Relaxed structures from a DFT study of the reaction Si3H8(g) → Si2H5* + SiH3* (dissociative adsorption) at two top atoms that surface each other across a trough (bare Si and bare Si) on otherwise H-covered Si(110)

They can include metastable forms and reference structures, such as a clean host or a free molecule. Learned potentials proposed many of the starting structures, and made any amorphous part.

A slab (H30Si63), relaxed in r2SCAN+rVV10 with the first 24 atoms held:
93
Lattice="11.5311 0 0 0 10.8716 0 0 0 27.5" pbc="T T F"
H 0 0.499 6
H 3.844 0.499 6
H 7.687 0.499 6
H 1.922 3.578 6
H 5.766 3.578 6
H 9.609 3.578 6
H 0 5.934 6
H 3.844 5.934 6
H 7.687 5.934 6
H 1.922 9.014 6
H 5.766 9.014 6
H 9.609 9.014 6
Si 0 1.359 7.217
Si 3.844 1.359 7.217
Si 7.687 1.359 7.217
Si 1.922 2.718 7.217
Si 5.766 2.718 7.217
Si 9.609 2.718 7.217
Si 0 6.795 7.217
Si 3.844 6.795 7.217
Si 7.687 6.795 7.217
Si 1.922 8.154 7.217
Si 5.766 8.154 7.217
Si 9.609 8.154 7.217
Si 3.843 0.002 9.132
Si 7.689 0.004 9.133
Si 11.529 -0.001 9.132
Si 1.919 4.077 9.13
Si 5.769 4.07 9.135
Si 9.609 4.075 9.132
Si 3.847 5.426 9.122
Si 7.687 5.433 9.129
Si 11.529 5.436 9.129
Si 1.922 9.516 9.13
Si 5.767 9.519 9.121
Si 9.607 9.513 9.131
Si 1.925 2.714 11.045
Si 3.847 6.806 11.03
Si 11.524 6.799 11.047
Si 1.918 8.152 11.05
Si 5.775 8.155 11.033
Si 0.001 1.358 11.051
Si 3.851 1.361 11.051
Si 7.681 1.361 11.053
Si 5.767 2.73 11.066
Si 9.606 2.717 11.053
Si 7.689 6.786 11.054
Si 9.602 8.159 11.056
Si 3.874 5.365 12.903
Si 5.771 9.553 12.918
Si 3.849 0.035 12.995
Si 11.525 0.002 12.978
Si 7.686 0.052 13.008
Si 1.91 4.067 12.971
Si 9.602 4.068 12.98
Si 7.664 5.41 12.962
Si 11.524 5.426 12.954
Si 1.936 9.532 12.956
Si 9.592 9.533 12.968
Si 5.783 3.991 13.055
Si 3.866 6.927 14.646
Si 5.826 8.183 14.83
Si 3.95 1.443 14.88
Si 11.523 1.378 14.881
Si 7.571 1.462 14.902
Si 1.948 2.681 14.869
Si 9.576 2.696 14.889
Si 7.705 6.783 14.87
Si 11.508 6.785 14.868
Si 1.885 8.149 14.878
Si 9.606 8.158 14.872
Si 5.747 2.942 15.163
H 4.033 5.711 15.863
H 5.734 9.054 16.038
H 0.007 0.493 16.088
H 3.858 0.523 16.063
H 7.653 0.538 16.081
H 1.911 3.592 16.061
H 9.625 3.597 16.084
H 11.51 5.926 16.092
H 7.668 5.96 16.118
H 1.977 8.986 16.112
H 9.61 9.006 16.104
Si 3.666 5.791 17.4
H 2.184 5.88 17.374
H 3.896 2.581 17.825
H 4.019 8.946 17.969
H 6.067 7.657 18.318
Si 4.451 3.823 18.398
H 5.925 3.841 18.498
Si 4.592 7.669 18.453
H 3.889 3.998 19.776
H 4.233 7.472 19.883

A slab (H30Si63), relaxed in r2SCAN+rVV10 with the first 24 atoms held:
93
Lattice="11.5311 0 0 0 10.8716 0 0 0 27.5" pbc="T T F"
H 0 0.499 6
H 3.844 0.499 6
H 7.687 0.499 6
H 1.922 3.578 6
H 5.766 3.578 6
H 9.609 3.578 6
H 0 5.934 6
H 3.844 5.934 6
H 7.687 5.934 6
H 1.922 9.014 6
H 5.766 9.014 6
H 9.609 9.014 6
Si 0 1.359 7.217
Si 3.844 1.359 7.217
Si 7.687 1.359 7.217
Si 1.922 2.718 7.217
Si 5.766 2.718 7.217
Si 9.609 2.718 7.217
Si 0 6.795 7.217
Si 3.844 6.795 7.217
Si 7.687 6.795 7.217
Si 1.922 8.154 7.217
Si 5.766 8.154 7.217
Si 9.609 8.154 7.217
Si 0.002 -0.001 9.131
Si 1.922 4.079 9.13
Si 5.762 4.086 9.123
Si 9.612 4.078 9.128
Si 0.001 5.439 9.133
Si 3.84 5.441 9.132
Si 7.69 5.436 9.132
Si 1.92 9.51 9.133
Si 5.765 9.511 9.133
Si 9.611 9.513 9.132
Si 3.842 10.866 9.125
Si 7.687 10.867 9.128
Si 3.834 1.355 11.042
Si 7.693 1.358 11.046
Si 5.763 2.703 11.029
Si 9.616 2.712 11.041
Si 7.685 6.803 11.046
Si 0.006 1.35 11.057
Si 1.92 2.722 11.053
Si 0.004 6.797 11.055
Si 3.84 6.787 11.058
Si 1.927 8.156 11.055
Si 5.757 8.155 11.052
Si 9.61 8.157 11.054
Si 5.739 4.15 12.897
Si 9.615 4.084 12.946
Si 3.839 10.839 12.94
Si 1.944 4.098 12.96
Si 0.008 5.44 12.978
Si 7.701 5.447 12.969
Si 3.825 5.515 13.035
Si 1.923 9.464 13.013
Si 5.759 9.481 12.999
Si 9.613 9.507 12.986
Si 0.015 10.852 12.975
Si 7.673 10.852 12.954
Si 5.75 2.603 14.644
Si 3.797 1.343 14.856
Si 0.006 1.361 14.878
Si 7.72 1.364 14.874
Si 1.909 2.734 14.875
Si 9.629 2.728 14.861
Si 0.031 6.808 14.89
Si 7.657 6.821 14.875
Si 2.035 8.045 14.9
Si 5.663 8.067 14.878
Si 9.614 8.124 14.889
Si 3.866 6.569 15.131
H 5.75 3.804 15.9
H 3.908 0.501 16.084
H 7.619 0.516 16.099
H 11.529 0.513 16.11
H 1.933 3.568 16.116
H 9.622 3.61 16.067
H 7.671 5.91 16.069
H 11.515 5.905 16.084
H 1.963 8.959 16.088
H 5.743 8.972 16.073
H 9.602 9.007 16.098
Si 5.531 3.751 17.47
H 4.737 2.506 17.648
H 8.324 2.253 18.01
H 5.069 6.891 18.032
H 2.928 5.593 18.075
H 8.466 4.667 18.325
Si 4.386 5.609 18.305
Si 7.621 3.463 18.496
H 4.603 5.31 19.765
H 7.291 3.289 19.934

A slab (H30Si63), relaxed in r2SCAN+rVV10 with the first 24 atoms held:
93
Lattice="11.5311 0 0 0 10.8716 0 0 0 27.5" pbc="T T F"
H 0 0.499 6
H 3.844 0.499 6
H 7.687 0.499 6
H 1.922 3.578 6
H 5.766 3.578 6
H 9.609 3.578 6
H 0 5.934 6
H 3.844 5.934 6
H 7.687 5.934 6
H 1.922 9.014 6
H 5.766 9.014 6
H 9.609 9.014 6
Si 0 1.359 7.217
Si 3.844 1.359 7.217
Si 7.687 1.359 7.217
Si 1.922 2.718 7.217
Si 5.766 2.718 7.217
Si 9.609 2.718 7.217
Si 0 6.795 7.217
Si 3.844 6.795 7.217
Si 7.687 6.795 7.217
Si 1.922 8.154 7.217
Si 5.766 8.154 7.217
Si 9.609 8.154 7.217
Si 1.924 4.081 9.124
Si 5.761 4.086 9.125
Si 9.611 4.077 9.129
Si 0 5.439 9.133
Si 3.841 5.444 9.136
Si 7.689 5.435 9.13
Si 1.921 9.509 9.134
Si 5.765 9.51 9.134
Si 9.61 9.514 9.13
Si 0.003 10.87 9.13
Si 3.843 10.866 9.126
Si 7.685 10.868 9.128
Si 3.836 1.353 11.046
Si 7.689 1.359 11.047
Si 1.923 2.723 11.041
Si 5.761 2.705 11.036
Si 9.617 2.71 11.042
Si 7.683 6.8 11.043
Si 9.606 8.156 11.049
Si 0.009 1.352 11.052
Si 0.002 6.799 11.053
Si 3.842 6.785 11.068
Si 1.929 8.155 11.055
Si 5.757 8.155 11.056
Si 1.946 4.105 12.937
Si 9.616 4.082 12.947
Si 5.733 4.154 12.91
Si 3.841 10.832 12.944
Si 0.007 5.442 12.975
Si 7.703 5.445 12.966
Si 1.924 9.459 13.015
Si 5.759 9.469 13.013
Si 9.615 9.514 12.975
Si 0.018 10.85 12.966
Si 7.667 10.851 12.952
Si 3.823 5.527 13.058
Si 5.739 2.593 14.645
Si 1.894 2.733 14.836
Si 3.784 1.342 14.863
Si 7.716 1.366 14.874
Si 11.529 1.355 14.866
Si 9.626 2.727 14.862
Si 0.036 6.812 14.885
Si 7.68 6.823 14.866
Si 2.041 8.044 14.907
Si 5.669 8.048 14.897
Si 9.625 8.137 14.874
Si 3.86 6.556 15.179
H 1.888 3.6 16.049
H 5.58 3.736 15.969
H 7.754 5.904 16.048
H 0.009 0.513 16.102
H 3.878 0.507 16.098
H 7.623 0.504 16.089
H 9.62 3.596 16.078
H 11.51 5.912 16.081
H 1.951 8.968 16.085
H 5.765 8.965 16.082
H 9.611 9.02 16.083
Si 5.528 4.023 17.524
H 6.073 5.394 17.645
H 8.327 2.473 18.017
H 2.89 2.396 18.15
H 2.435 4.809 18.09
H 6.369 1.118 18.542
Si 3.402 3.754 18.455
Si 6.954 2.482 18.576
H 3.693 3.821 19.915
H 7.013 2.942 19.99
